Relaxed surfaces of MnAl3 (I4/mmm)

Miller indices refer to the conventional cell with roughly a = 3.9 Å, c = 7.9 Å. A slab's termination, or an adsorbate's site, needn't be the most stable one. Unless it was free, the lattice is the bulk crystal's, which may come from another functional.

A (111) slab (60 Al and 20 Mn atoms, net moment 0.1 μB), relaxed in r2SCAN:
80
Lattice="5.412 0 0 0 16.6125 0 0 0 27.0719" pbc="T T F"
Al 2.706 16.388 7.027
Mn 0 16.409 7.221
Al 1.342 5.899 7.738
Al 4.07 5.899 7.738
Al 1.337 14.186 7.731
Al 4.075 14.186 7.731
Al 0 3.585 8.339
Al 2.706 11.886 8.275
Mn 2.706 3.671 8.536
Mn 0 11.969 8.586
Al 1.377 1.344 8.9
Al 4.035 1.344 8.9
Al 1.328 9.706 8.925
Al 4.084 9.706 8.925
Al 2.706 7.429 9.551
Mn 0 7.373 9.69
Al 0 15.631 9.737
Mn 2.706 15.653 9.82
Al 1.348 5.094 10.322
Al 4.064 5.094 10.322
Al 1.372 13.372 10.352
Al 4.04 13.372 10.352
Mn 0 2.785 11.048
Al 2.706 2.76 10.962
Al 0 11.072 11.003
Mn 2.706 11.114 11.065
Al 1.348 0.507 11.591
Al 4.064 0.507 11.591
Al 1.367 8.82 11.561
Al 4.045 8.82 11.561
Al 0 6.525 12.229
Mn 2.706 6.544 12.24
Mn 0 14.834 12.314
Al 2.706 14.82 12.286
Al 1.355 4.24 12.891
Al 4.057 4.24 12.891
Al 1.346 12.54 12.93
Al 4.066 12.54 12.93
Al 0 1.949 13.536
Mn 2.706 1.949 13.536
Mn 0 10.255 13.536
Al 2.706 10.255 13.536
Al 1.346 7.971 14.142
Al 4.066 7.971 14.142
Al 1.355 16.271 14.181
Al 4.057 16.271 14.181
Mn 0 5.677 14.757
Al 2.706 5.691 14.786
Al 0 13.985 14.842
Mn 2.706 13.967 14.831
Al 1.348 3.392 15.481
Al 4.064 3.392 15.481
Al 1.367 11.691 15.511
Al 4.045 11.691 15.511
Mn 0 1.113 16.024
Mn 2.706 9.397 16.007
Al 2.706 1.138 16.109
Al 0 9.439 16.068
Al 1.372 7.138 16.72
Al 4.04 7.138 16.72
Al 1.348 15.417 16.75
Al 4.064 15.417 16.75
Al 0 4.88 17.335
Mn 2.706 4.858 17.252
Mn 0 13.138 17.381
Al 2.706 13.082 17.521
Al 1.328 10.805 18.147
Al 4.084 10.805 18.147
Al 1.377 2.554 18.172
Al 4.035 2.554 18.172
Mn 2.706 0.227 18.536
Mn 0 8.542 18.486
Al 0 0.314 18.733
Al 2.706 8.625 18.797
Al 1.337 6.325 19.341
Al 4.075 6.325 19.341
Al 1.342 14.612 19.334
Al 4.07 14.612 19.334
Mn 0 4.102 19.851
Al 2.706 4.123 20.045
